Relaxed surfaces of BaOs2B2 (I4/mmm)

Miller indices refer to the conventional cell with roughly a = 3.9 Å, c = 11.2 Å. A slab's termination, or an adsorbate's site, needn't be the most stable one. Unless it was free, the lattice is the bulk crystal's, which may come from another functional.

A (001) slab (8 B, 4 Ba and 8 Os atoms, net moment 0.6 μB), relaxed in r2SCAN:
20
Lattice="5.7282 0 0 0 5.7282 0 0 0 27.0207" pbc="T T F"
Ba 0 0 8.204
B 2.864 0 10.137
B 0 2.864 10.137
Os 1.435 1.435 10.707
Os 4.293 1.435 10.707
Os 1.435 4.293 10.707
Os 4.293 4.293 10.707
B 0 0 11.315
B 2.864 2.864 11.27
Ba 2.864 0 13.51
Ba 0 2.864 13.51
B 2.864 2.864 15.705
B 0 0 15.751
Os 1.429 1.429 16.314
Os 4.299 1.429 16.314
Os 1.429 4.299 16.314
Os 4.299 4.299 16.314
B 2.864 0 16.884
B 0 2.864 16.884
Ba 2.864 2.864 18.817

A (001) slab (4 B, 2 Ba and 4 Os atoms, net moment 1.4 μB), relaxed in r2SCAN with the first 5 atoms held:
10
Lattice="4.0504 0 0 0 4.0504 0 0 0 24.7917" pbc="T T F"
Ba 0 0 11.281
B 2.025 2.025 13.51
Os 2.025 0 14.087
Os 0 2.025 14.087
B 0 0 14.663
B 0 0 7.939
Os 2.025 0 8.52
Os 0 2.025 8.52
B 2.025 2.025 9.102
Ba 2.025 2.025 16.749
